Relaxed surfaces of Mo2S3 (P21/m)

Miller indices refer to the conventional cell with roughly a = 6.1 Å, b = 3.2 Å, c = 8.6 Å, beta = 102.6°. A slab's termination, or an adsorbate's site, needn't be the most stable one. Unless it was free, the lattice is the bulk crystal's, which may come from another functional.

A (10-1) slab (12 Mo and 18 S atoms), relaxed in PBEsol:
30
Lattice="3.1581 0 0 0 9.3211 0 0 0 28.8332" pbc="T T F"
S 0.79 0.613 7.316
S 2.369 6.935 7.328
S 2.369 3.446 7.844
Mo 0.79 5.194 8.104
Mo 0.79 8.179 8.877
Mo 2.369 1.148 9
Mo 2.369 4.185 10.134
S 0.79 5.961 10.252
S 2.369 8.727 10.537
S 0.79 2.312 10.685
S 2.369 4.252 12.699
S 0.79 7.255 12.849
S 2.369 0.633 13.303
Mo 0.79 2.376 13.339
Mo 0.79 5.444 14.305
Mo 2.369 7.744 14.529
Mo 2.369 1.491 15.494
S 0.79 3.234 15.53
S 2.369 5.933 15.984
S 0.79 8.937 16.134
S 2.369 1.555 18.148
S 0.79 4.461 18.296
S 2.369 7.227 18.582
Mo 0.79 9.003 18.699
Mo 0.79 2.719 19.833
Mo 2.369 5.009 19.956
Mo 2.369 7.994 20.729
S 0.79 0.421 20.99
S 2.369 3.254 21.518
S 0.79 6.253 21.505
